Relaxed crystal structures

Pt2Cd3 (P-3m1), relaxed in r2SCAN+rVV10:
{"group": "P-3m1", "cell": {"a": 4.531, "c": 5.482}, "sites": [["Cd", "1a", 0, 0, 0], ["Cd", "2d", "1/3", "2/3", 0.6412], ["Pt", "2d", "1/3", "2/3", 0.1463]]}

Ti2Cd3 (P-3m1), relaxed in r2SCAN+rVV10:
{"group": "P-3m1", "cell": {"a": 3.011, "c": 12.269}, "sites": [["Cd", "1a", 0, 0, 0], ["Cd", "2d", "1/3", "2/3", 0.2109], ["Ti", "2d", "1/3", "2/3", 0.5892]]}

Ag2Cd3 (P-3m1), relaxed in r2SCAN+rVV10:
{"group": "P-3m1", "cell": {"a": 2.977, "c": 12.499}, "sites": [["Cd", "1a", 0, 0, 0], ["Cd", "2d", "1/3", "2/3", 0.2171], ["Ag", "2d", "1/3", "2/3", 0.5912]]}

Hg2Cd3 (P-3m1), relaxed in r2SCAN+rVV10:
{"group": "P-3m1", "cell": {"a": 3.109, "c": 13.219}, "sites": [["Cd", "1a", 0, 0, 0], ["Cd", "2d", "1/3", "2/3", 0.1958], ["Hg", "2d", "1/3", "2/3", 0.6034]]}

KCd2As2 (P-3m1), relaxed in r2SCAN:
{"group": "P-3m1", "cell": {"a": 4.431, "c": 8.14}, "sites": [["K", "1a", 0, 0, 0], ["Cd", "2d", "1/3", "2/3", 0.3787], ["As", "2d", "1/3", "2/3", 0.7244]]}

Ag2Hg2Cd (P-3m1), relaxed in r2SCAN+rVV10:
{"group": "P-3m1", "cell": {"a": 3.087, "c": 11.926}, "sites": [["Cd", "1a", 0, 0, 0], ["Ag", "2d", "1/3", "2/3", 0.1915], ["Hg", "2d", "1/3", "2/3", 0.6109]]}

Cd2Al3 (P-3m1), relaxed in r2SCAN+rVV10:
{"group": "P-3m1", "cell": {"a": 2.892, "c": 12.687}, "sites": [["Al", "1a", 0, 0, 0], ["Al", "2d", "1/3", "2/3", 0.1786], ["Cd", "2d", "1/3", "2/3", 0.6144]]}

Cd4Zn (P-3m1), relaxed in r2SCAN+rVV10:
{"group": "P-3m1", "cell": {"a": 3.011, "c": 12.667}, "sites": [["Zn", "1a", 0, 0, 0], ["Cd", "2d", "1/3", "2/3", 0.183], ["Cd", "2d", "1/3", "2/3", 0.6065]]}

Cd (P-3m1), relaxed in r2SCAN+rVV10:
{"group": "P-3m1", "cell": {"a": 2.948, "c": 14.289}, "sites": [["Cd", "1a", 0, 0, 0], ["Cd", "2d", "1/3", "2/3", 0.2018], ["Cd", "2d", "1/3", "2/3", 0.5988]]}

AgCd4 (P-3m1), relaxed in r2SCAN+rVV10:
{"group": "P-3m1", "cell": {"a": 2.986, "c": 12.977}, "sites": [["Ag", "1a", 0, 0, 0], ["Cd", "2d", "1/3", "2/3", 0.185], ["Cd", "2d", "1/3", "2/3", 0.6061]]}
